Relaxed structures: P6/mmm MgB2(10-10) on Pnma SrHfO3(001)

9 cells of MgB2(10-10) on 2 of SrHfO3(001), with [0001] along [110]; the film is strained by +2.4% and −4.7% in the plane and +0.1% along its normal. The learned potential PET-MAD placed the film on the substrate, for up to three pairs of terminations. DFT then relaxed up to 6 Å on each side of the interface, with the rest of the substrate held and the rest of the film rigid, and the same atoms of each slab alone.

The interface (90 B, 28 Hf, 45 Mg, 84 O and 28 Sr atoms), relaxed in r2SCAN+rVV10:
275
Lattice="5.779 8.1463 0 -5.779 8.1463 0 0 0 46.08" pbc="T T F"
O 1.902 4.026 6.844
O -3.876 8.197 6.844
O 1.904 8.197 6.844
O 1.902 12.173 6.844
O -0.202 6.112 7.374
O -0.202 14.258 7.374
Sr -2.761 6.114 7.55
Sr 3.018 6.114 7.55
Sr -2.742 10.187 7.706
Sr 3.037 10.187 7.706
O -0.174 2.039 7.793
Hf 0.235 4.12 7.805
Hf -5.544 8.103 7.805
Hf 0.235 8.103 7.805
O -0.174 10.186 7.793
Hf 0.235 12.266 7.805
O -1.664 4.258 8.961
O -1.663 7.964 8.962
O 4.116 7.964 8.962
O -1.664 12.404 8.961
O 1.126 4.311 9.533
O -4.653 7.907 9.532
O 1.126 7.907 9.532
O 1.126 12.457 9.533
O -3.039 10.184 10.234
O 2.74 10.184 10.234
Hf -2.858 4.067 10.607
Hf -2.858 8.154 10.607
Hf 2.921 8.154 10.607
Hf -2.858 12.213 10.607
Sr 0.147 2.038 10.666
Sr -0.171 6.111 10.652
Sr 0.147 10.184 10.666
Sr -0.171 14.257 10.652
O -2.794 6.111 10.996
O 2.985 6.111 10.996
O -1.263 3.782 11.895
O -1.263 8.438 11.895
O 4.516 8.438 11.895
O -1.263 11.928 11.895
O 1.627 3.782 12.259
O -4.152 8.438 12.259
O 1.627 8.438 12.259
O 1.627 11.928 12.259
O 0.079 6.11 13.125
O 0.079 14.256 13.125
Hf 0 0 13.518
Hf 0 4.073 13.518
Sr -3.031 6.11 13.547
Sr 2.748 6.11 13.547
Hf 0 8.146 13.518
Sr -2.748 10.183 13.488
Sr 3.031 10.183 13.488
Hf 0 12.219 13.518
O -0.079 2.037 13.91
O -0.079 10.183 13.91
O -1.627 4.364 14.776
O -1.627 7.855 14.776
O 4.152 7.855 14.776
O -1.627 12.511 14.776
O 1.263 4.364 15.14
O -4.516 7.855 15.14
O 1.263 7.855 15.14
O 1.263 12.511 15.14
O -2.969 10.183 16.006
O 2.81 10.183 16.006
Sr 0.141 2.037 16.428
Hf -2.889 4.073 16.398
Hf 2.889 4.073 16.398
Sr -0.141 6.11 16.369
Hf -2.889 8.146 16.398
Hf 2.889 8.146 16.398
Sr 0.141 10.183 16.428
Sr -0.141 14.256 16.369
O -2.81 6.11 16.791
O 2.969 6.11 16.791
O -1.263 3.782 17.657
O -1.263 8.438 17.657
O 4.516 8.438 17.657
O -1.263 11.928 17.657
O 1.627 3.782 18.02
O -4.152 8.438 18.02
O 1.627 8.438 18.02
O 1.627 11.928 18.02
O 0.079 6.11 18.886
O 0.079 14.256 18.886
Sr -2.748 10.183 19.249
Sr 3.031 10.183 19.249
Hf 0 0 19.279
Hf 0 4.073 19.279
Sr -3.031 6.11 19.309
Sr 2.748 6.11 19.309
Hf 0 8.146 19.279
Hf 0 12.219 19.279
O -0.079 2.037 19.672
O -0.079 10.183 19.672
O -1.627 4.364 20.538
O -1.627 7.855 20.538
O 4.152 7.855 20.538
O -1.627 12.511 20.538
O 1.318 7.847 20.836
O 1.29 4.333 20.909
O -4.492 7.835 20.881
O 1.273 12.539 20.898
O -2.943 10.165 21.825
O 2.857 10.226 21.815
Sr -0.12 6.1 21.988
Sr 0.147 10.236 22.142
Sr 0.135 2.009 22.22
Hf -2.896 4.109 22.156
Hf -2.921 8.123 22.153
Hf 2.955 8.133 22.175
Hf -2.877 12.192 22.212
Sr -0.144 14.268 22.222
O -2.776 6.131 22.557
O 2.973 6.091 22.552
O -1.166 3.869 23.29
O 4.591 8.402 23.401
O -1.212 8.502 23.404
O -1.148 12.071 23.406
O 1.54 8.569 23.55
O -4.333 8.291 23.776
O 1.502 12.092 23.8
O 1.563 3.644 23.877
O 0.463 6.088 24.402
Hf 0.117 8.012 24.835
Sr 2.881 10.244 24.891
Hf -0.174 4.249 24.987
Sr -3.453 6.273 25.023
Sr -2.886 9.814 25.006
Sr 2.908 5.732 25.056
Hf 0 12.064 25.241
O -0.209 14.209 25.244
Hf 5.547 8.255 25.398
O -0.475 2.211 25.519
O 0.376 10.013 25.484
O 3.483 8.03 25.612
O -2.181 4.421 25.672
O -1.556 7.417 25.722
O -1.913 11.802 25.736
B -0.075 14.166 26.839
B -2.921 4.212 26.88
B -0.677 2.226 27.019
B 3.196 7.872 26.98
B 0.478 9.728 26.976
B -1.462 6.986 27.064
B -4.101 8.446 27.078
B -2.015 11.508 27.12
B 1.108 5.015 27.21
B 1.267 13.167 27.49
B -0.125 5.991 27.669
B 4.408 6.844 27.747
B 1.78 8.734 27.678
B 0.521 1.287 27.787
B -1.958 3.136 27.829
B 2.389 4.172 27.798
B -0.774 10.554 27.85
B -2.761 7.729 27.887
Mg 1.545 10.96 28.634
Mg 0.205 3.603 28.745
Mg -2.334 5.495 28.733
Mg 2.148 6.463 28.659
Mg -4.939 7.226 28.742
Mg -0.441 8.28 28.713
Mg -3.038 9.984 28.654
Mg -1.027 12.788 28.711
Mg 4.071 9.097 28.755
B 1.78 8.676 29.543
B 1.201 13.136 29.524
B 0.537 1.364 29.635
B -2.02 3.168 29.584
B 2.425 4.14 29.642
B -0.098 5.932 29.613
B 4.4 6.837 29.561
B -2.699 7.755 29.639
B -0.77 10.493 29.606
B 3.093 7.747 30.443
B 2.466 12.262 30.438
B -0.101 14.067 30.448
B -0.745 2.296 30.487
B 1.158 5.044 30.458
B -1.393 6.848 30.454
B -3.97 8.649 30.494
B 0.526 9.572 30.466
B -2.051 11.377 30.457
Mg 1.493 2.758 31.378
Mg -1.082 4.567 31.37
Mg 3.423 5.492 31.364
Mg -3.643 6.371 31.369
Mg 0.859 7.31 31.361
Mg 5.34 8.183 31.375
Mg -1.715 9.115 31.368
Mg 2.769 9.999 31.365
Mg 0.214 11.816 31.358
B -0.752 2.313 32.249
B 1.175 5.029 32.249
B -1.394 6.839 32.249
B 3.101 7.744 32.249
B -3.962 8.649 32.249
B 0.533 9.554 32.249
B -2.036 11.365 32.249
B 2.459 12.27 32.249
B -0.11 14.08 32.249
B 0.532 1.407 33.138
B -2.037 3.218 33.138
B 2.458 4.123 33.138
B -0.11 5.933 33.138
B 4.384 6.838 33.138
B -2.679 7.743 33.138
B 1.816 8.649 33.138
B -0.753 10.459 33.138
B 1.174 13.174 33.138
Mg 0.21 3.672 34.023
Mg -2.359 5.483 34.023
Mg 2.136 6.388 34.023
Mg -4.927 7.293 34.023
Mg -0.432 8.198 34.023
Mg 4.062 9.103 34.023
Mg -3.001 10.008 34.023
Mg 1.494 10.913 34.023
Mg -1.075 12.724 34.023
B 0.532 1.408 34.903
B -2.036 3.219 34.903
B 2.459 4.124 34.903
B -0.11 5.934 34.903
B 4.385 6.839 34.903
B -2.678 7.744 34.903
B 1.817 8.649 34.903
B -0.752 10.46 34.903
B 1.175 13.175 34.903
B -0.751 2.314 35.772
B 1.175 5.029 35.772
B -1.393 6.839 35.772
B 3.102 7.745 35.772
B -3.962 8.65 35.772
B 0.533 9.555 35.772
B -2.035 11.365 35.772
B 2.459 12.27 35.772
B -0.109 14.081 35.772
Mg 1.496 2.767 36.633
Mg -1.073 4.578 36.633
Mg 3.422 5.483 36.633
Mg -3.641 6.388 36.633
Mg 0.854 7.293 36.633
Mg 5.349 8.198 36.633
Mg -1.715 9.103 36.633
Mg 2.78 10.008 36.633
Mg 0.212 11.819 36.633
B -0.75 2.313 37.565
B 1.176 5.029 37.565
B -1.392 6.839 37.565
B 3.102 7.744 37.565
B -3.961 8.649 37.565
B 0.534 9.554 37.565
B -2.035 11.365 37.565
B 2.46 12.27 37.565
B -0.108 14.08 37.565
B 0.535 1.41 38.353
B -2.034 3.22 38.353
B 2.461 4.125 38.353
B -0.107 5.936 38.353
B 4.387 6.841 38.353
B -2.676 7.746 38.353
B 1.819 8.651 38.353
B -0.75 10.461 38.353
B 1.177 13.177 38.353
Mg 0.21 3.673 39.291
Mg -2.358 5.483 39.291
Mg 2.137 6.388 39.291
Mg -4.926 7.293 39.291
Mg -0.432 8.199 39.291
Mg 4.063 9.104 39.291
Mg -3 10.009 39.291
Mg 1.495 10.914 39.291
Mg -1.074 12.724 39.291

The strained slab of P6/mmm MgB2(10-10) alone (90 B and 45 Mg atoms), relaxed in r2SCAN+rVV10:
135
Lattice="5.779 8.1463 0 -5.779 8.1463 0 0 0 25.6" pbc="T T F"
B -0.755 2.297 6.751
B 1.171 5.013 6.751
B -1.397 6.823 6.751
B 3.098 7.728 6.751
B -3.965 8.633 6.751
B 0.529 9.538 6.751
B -2.039 11.349 6.75
B 2.455 12.254 6.751
B -0.113 14.064 6.751
B 0.529 1.392 7.204
B -2.039 3.202 7.204
B 2.456 4.107 7.204
B -0.113 5.918 7.204
B 4.382 6.823 7.204
B -2.681 7.728 7.204
B 1.813 8.633 7.204
B -0.755 10.444 7.204
B 1.171 13.159 7.204
Mg 0.208 3.655 8.296
Mg -2.36 5.465 8.296
Mg 2.134 6.37 8.296
Mg -4.929 7.276 8.296
Mg -0.434 8.181 8.296
Mg 4.061 9.086 8.296
Mg -3.002 9.991 8.296
Mg 1.492 10.896 8.296
Mg -1.076 12.706 8.296
B 0.529 1.392 9.135
B -2.039 3.202 9.135
B 2.455 4.107 9.135
B -0.113 5.918 9.135
B 4.382 6.823 9.135
B -2.681 7.728 9.135
B 1.813 8.633 9.135
B -0.755 10.443 9.135
B 1.171 13.159 9.135
B -0.755 2.297 9.987
B 1.171 5.013 9.987
B -1.397 6.823 9.987
B 3.098 7.728 9.987
B -3.966 8.633 9.987
B 0.529 9.538 9.987
B -2.039 11.349 9.987
B 2.455 12.254 9.987
B -0.113 14.064 9.987
Mg 1.492 2.75 10.917
Mg -1.076 4.56 10.917
Mg 3.418 5.465 10.917
Mg -3.645 6.37 10.917
Mg 0.85 7.275 10.917
Mg 5.345 8.181 10.917
Mg -1.718 9.086 10.917
Mg 2.776 9.991 10.917
Mg 0.208 11.801 10.917
B -0.755 2.297 11.779
B 1.171 5.013 11.779
B -1.397 6.823 11.779
B 3.098 7.728 11.779
B -3.966 8.633 11.779
B 0.529 9.538 11.779
B -2.039 11.349 11.779
B 2.455 12.254 11.779
B -0.113 14.064 11.779
B 0.528 1.391 12.668
B -2.04 3.202 12.668
B 2.455 4.107 12.668
B -0.114 5.917 12.668
B 4.381 6.822 12.668
B -2.682 7.727 12.668
B 1.812 8.633 12.668
B -0.756 10.443 12.668
B 1.17 13.158 12.668
Mg 0.206 3.656 13.552
Mg -2.362 5.467 13.552
Mg 2.133 6.372 13.552
Mg -4.931 7.277 13.552
Mg -0.436 8.182 13.552
Mg 4.059 9.087 13.552
Mg -3.004 9.992 13.552
Mg 1.491 10.897 13.552
Mg -1.078 12.708 13.552
B 0.529 1.392 14.432
B -2.039 3.202 14.432
B 2.455 4.108 14.432
B -0.113 5.918 14.432
B 4.382 6.823 14.432
B -2.681 7.728 14.432
B 1.813 8.633 14.432
B -0.755 10.444 14.432
B 1.171 13.159 14.432
B -0.755 2.298 15.301
B 1.172 5.013 15.301
B -1.397 6.823 15.301
B 3.098 7.729 15.301
B -3.965 8.634 15.301
B 0.53 9.539 15.301
B -2.039 11.349 15.301
B 2.456 12.254 15.301
B -0.112 14.065 15.301
Mg 1.493 2.751 16.162
Mg -1.076 4.562 16.162
Mg 3.419 5.467 16.162
Mg -3.644 6.372 16.162
Mg 0.85 7.277 16.162
Mg 5.345 8.182 16.162
Mg -1.718 9.087 16.162
Mg 2.777 9.992 16.162
Mg 0.208 11.803 16.162
B -0.753 2.297 17.094
B 1.173 5.013 17.094
B -1.396 6.823 17.094
B 3.099 7.728 17.094
B -3.964 8.633 17.094
B 0.531 9.538 17.094
B -2.038 11.349 17.094
B 2.457 12.254 17.094
B -0.111 14.064 17.094
B 0.531 1.394 17.882
B -2.037 3.204 17.882
B 2.458 4.109 17.882
B -0.111 5.92 17.882
B 4.384 6.825 17.882
B -2.679 7.73 17.882
B 1.816 8.635 17.882
B -0.753 10.445 17.882
B 1.173 13.161 17.882
Mg 0.207 3.657 18.821
Mg -2.361 5.467 18.821
Mg 2.134 6.372 18.821
Mg -4.93 7.277 18.821
Mg -0.435 8.183 18.821
Mg 4.06 9.088 18.821
Mg -3.003 9.993 18.821
Mg 1.491 10.898 18.821
Mg -1.077 12.708 18.821

The interface (90 B, 28 Hf, 45 Mg, 84 O and 28 Sr atoms), relaxed in r2SCAN+rVV10:
275
Lattice="5.779 8.1463 0 -5.779 8.1463 0 0 0 46.08" pbc="T T F"
O -1.945 8.2 6.739
O 3.834 8.2 6.739
O 1.865 3.99 6.85
O 1.865 12.136 6.85
O 0.08 6.12 7.438
O 0.08 14.267 7.438
Sr -2.97 6.144 7.667
Sr 2.809 6.144 7.667
Hf -0.308 8.093 7.772
Hf 5.471 8.093 7.772
Sr -2.869 10.206 7.768
Sr 2.91 10.206 7.768
O -0.089 2.034 7.931
Hf 0.217 4.112 7.854
O -0.089 10.18 7.931
Hf 0.217 12.258 7.854
O -1.694 4.314 8.957
O -1.694 12.46 8.957
O -4.31 7.964 9.16
O 1.469 7.964 9.16
O -1.373 7.778 9.354
O 4.405 7.778 9.354
O 1.128 4.251 9.58
O 1.128 12.397 9.58
O -2.933 10.182 10.301
O 2.846 10.182 10.301
Sr 0.105 2.029 10.668
Hf -2.849 4.072 10.66
Sr -0.059 6.144 10.683
Hf -2.913 8.147 10.673
Hf 2.866 8.147 10.673
Sr 0.105 10.175 10.668
Hf -2.849 12.218 10.66
Sr -0.059 14.29 10.683
O -2.905 6.103 11.064
O 2.874 6.103 11.064
O -1.263 3.782 11.942
O -1.263 8.438 11.942
O 4.516 8.438 11.942
O -1.263 11.928 11.942
O 1.627 3.782 12.306
O -4.152 8.438 12.306
O 1.627 8.438 12.306
O 1.627 11.928 12.306
O 0.079 6.11 13.171
O 0.079 14.256 13.171
Sr -2.748 10.183 13.534
Sr 3.031 10.183 13.534
Hf 0 0 13.564
Hf 0 4.073 13.564
Sr -3.031 6.11 13.594
Sr 2.748 6.11 13.594
Hf 0 8.146 13.564
Hf 0 12.219 13.564
O -0.079 2.037 13.957
O -0.079 10.183 13.957
O -1.627 4.364 14.823
O -1.627 7.855 14.823
O 4.152 7.855 14.823
O -1.627 12.511 14.823
O 1.263 4.364 15.186
O -4.516 7.855 15.186
O 1.263 7.855 15.186
O 1.263 12.511 15.186
O -2.969 10.183 16.052
O 2.81 10.183 16.052
Hf -2.889 4.073 16.445
Hf 2.889 4.073 16.445
Sr -0.141 6.11 16.415
Hf -2.889 8.146 16.445
Hf 2.889 8.146 16.445
Sr -0.141 14.256 16.415
Sr 0.141 2.037 16.475
Sr 0.141 10.183 16.475
O -2.81 6.11 16.838
O 2.969 6.11 16.838
O -1.263 3.782 17.703
O -1.263 8.438 17.703
O 4.516 8.438 17.703
O -1.263 11.928 17.703
O 1.627 3.782 18.067
O -4.152 8.438 18.067
O 1.627 8.438 18.067
O 1.627 11.928 18.067
O 0.079 6.11 18.933
O 0.079 14.256 18.933
Hf 0 0 19.326
Hf 0 4.073 19.326
Hf 0 8.146 19.326
Sr -2.748 10.183 19.296
Sr 3.031 10.183 19.296
Hf 0 12.219 19.326
Sr -3.031 6.11 19.355
Sr 2.748 6.11 19.355
O -0.079 2.037 19.718
O -0.079 10.183 19.718
O -1.627 4.364 20.584
O -1.627 7.855 20.584
O 4.152 7.855 20.584
O -1.627 12.511 20.584
O -4.47 7.757 20.838
O 1.324 4.428 20.884
O 1.342 7.829 20.884
O 1.259 12.442 20.981
Sr -0.215 6.126 21.918
O -2.847 10.172 21.867
O 3.038 10.191 21.886
Hf -3.002 8.129 22.197
Hf 2.865 8.146 22.232
Sr -0.022 10.198 22.24
Hf -2.84 12.283 22.221
Sr -0.011 2.03 22.261
Hf 2.807 12.197 22.26
Sr -0.068 14.252 22.274
O -2.903 6.066 22.597
O 3.185 6.157 22.603
O -1.373 8.285 23.459
O -4.539 8.418 23.539
O -1.182 11.997 23.468
O 1.476 3.65 23.576
O 1.363 8.603 23.554
O -1.358 3.835 23.735
O 4.383 8.442 23.904
O 1.469 11.949 23.895
O 0.801 6.064 24.124
Sr -2.775 10.212 24.769
Hf 0.13 4.323 24.91
Hf -0.058 7.746 24.88
Sr -3.271 5.796 25.149
Sr 3.251 6.453 25.124
Sr 2.742 10.011 25.115
Hf -5.565 8.416 25.457
O -0.355 9.916 25.538
Hf -0.059 12.027 25.479
O 0.044 14.346 25.469
O 0.629 2.362 25.612
O -1.031 5.987 25.69
O -3.447 8.157 25.74
O -2.106 12.318 25.752
O 1.574 7.944 25.98
B -0.472 9.911 27.024
B 0.113 14.351 27.021
B 0.782 2.549 27.082
B -1.075 5.574 27.09
B -3.154 8.093 27.107
B 1.944 11.906 27.068
B -2.343 12.481 27.129
B 1.516 7.333 27.248
B 4.184 8.757 27.197
B -2.403 4.522 27.75
B -1.758 8.992 27.838
B 0.808 10.849 27.797
B -0.444 1.651 27.896
B 2.081 3.482 27.853
B -4.372 7.144 27.9
B -1.11 13.45 27.905
B 0.215 6.363 27.954
B 2.887 8.042 28.021
Mg -0.153 4.019 28.714
Mg 3.075 10.362 28.667
Mg 2.437 5.782 28.776
Mg -2.087 6.753 28.81
Mg -4.007 9.424 28.841
Mg -1.431 11.208 28.83
Mg 1.118 13.08 28.826
Mg 5.023 7.545 28.879
Mg 0.492 8.591 28.86
B -2.362 4.439 29.639
B -0.489 1.72 29.717
B 2.071 3.533 29.66
B 0.219 6.267 29.706
B -4.344 7.146 29.692
B -1.749 8.981 29.658
B 0.83 10.808 29.686
B -1.102 13.469 29.693
B 2.776 8.074 29.764
B 2.118 11.688 30.531
B 0.811 2.647 30.565
B -1.086 5.359 30.55
B 1.486 7.166 30.598
B -3.034 8.068 30.57
B 4.044 8.997 30.597
B -0.464 9.888 30.567
B -2.4 12.587 30.568
B 0.178 14.39 30.611
Mg -1.427 3.1 31.456
Mg 1.147 4.898 31.46
Mg -3.339 5.799 31.459
Mg 3.714 6.695 31.486
Mg -0.783 7.616 31.465
Mg -5.274 8.52 31.478
Mg 1.791 9.437 31.47
Mg -2.716 10.332 31.464
Mg -0.141 12.139 31.471
B 0.822 2.636 32.354
B -1.104 5.352 32.354
B 1.464 7.162 32.354
B -3.031 8.067 32.354
B 4.033 8.972 32.354
B -0.462 9.877 32.354
B 2.106 11.688 32.354
B -2.389 12.593 32.354
B 0.18 14.403 32.354
B -0.461 1.73 33.243
B 2.107 3.541 33.243
B -2.388 4.446 33.243
B 0.181 6.256 33.243
B -4.314 7.161 33.243
B 2.749 8.066 33.243
B -1.746 8.972 33.243
B 0.823 10.782 33.243
B -1.103 13.497 33.243
Mg -0.139 3.995 34.127
Mg 2.429 5.806 34.127
Mg -2.066 6.711 34.127
Mg 4.997 7.616 34.127
Mg 0.503 8.521 34.127
Mg -3.992 9.426 34.127
Mg 3.071 10.331 34.127
Mg -1.424 11.237 34.127
Mg 1.145 13.047 34.127
B -0.462 1.731 35.007
B 2.106 3.542 35.007
B -2.389 4.447 35.007
B 0.18 6.257 35.007
B -4.315 7.162 35.007
B 2.748 8.067 35.007
B -1.746 8.973 35.007
B 0.822 10.783 35.007
B -1.104 13.498 35.007
B 0.821 2.637 35.877
B -1.105 5.352 35.877
B 1.464 7.162 35.877
B -3.031 8.068 35.877
B 4.032 8.973 35.877
B -0.463 9.878 35.877
B 2.106 11.688 35.877
B -2.389 12.593 35.877
B 0.179 14.404 35.877
Mg -1.426 3.09 36.737
Mg 1.143 4.901 36.737
Mg -3.352 5.806 36.737
Mg 3.711 6.711 36.737
Mg -0.784 7.616 36.737
Mg -5.278 8.521 36.737
Mg 1.785 9.426 36.737
Mg -2.71 10.332 36.737
Mg -0.142 12.142 36.737
B 0.82 2.636 37.669
B -1.106 5.352 37.669
B 1.463 7.162 37.669
B -3.032 8.067 37.669
B 4.031 8.972 37.669
B -0.464 9.877 37.669
B 2.105 11.688 37.669
B -2.39 12.593 37.669
B 0.178 14.403 37.669
B -0.465 1.733 38.458
B 2.104 3.543 38.458
B -2.391 4.448 38.458
B 0.178 6.259 38.458
B -4.317 7.164 38.458
B 2.746 8.069 38.458
B -1.749 8.974 38.458
B 0.82 10.784 38.458
B -1.107 13.5 38.458
Mg -0.14 3.996 39.396
Mg 2.428 5.806 39.396
Mg -2.067 6.711 39.396
Mg 4.997 7.617 39.396
Mg 0.502 8.522 39.396
Mg -3.993 9.427 39.396
Mg 3.07 10.332 39.396
Mg -1.425 11.237 39.396
Mg 1.144 13.047 39.396
